Relaxed crystal structures

BaI2 (Fm-3m), relaxed in r2SCAN:
{"group": "Fm-3m", "cell": {"a": 8.323}, "sites": [["Ba", "4a", 0, 0, 0], ["I", "8c", 0.25, 0.25, 0.25]]}
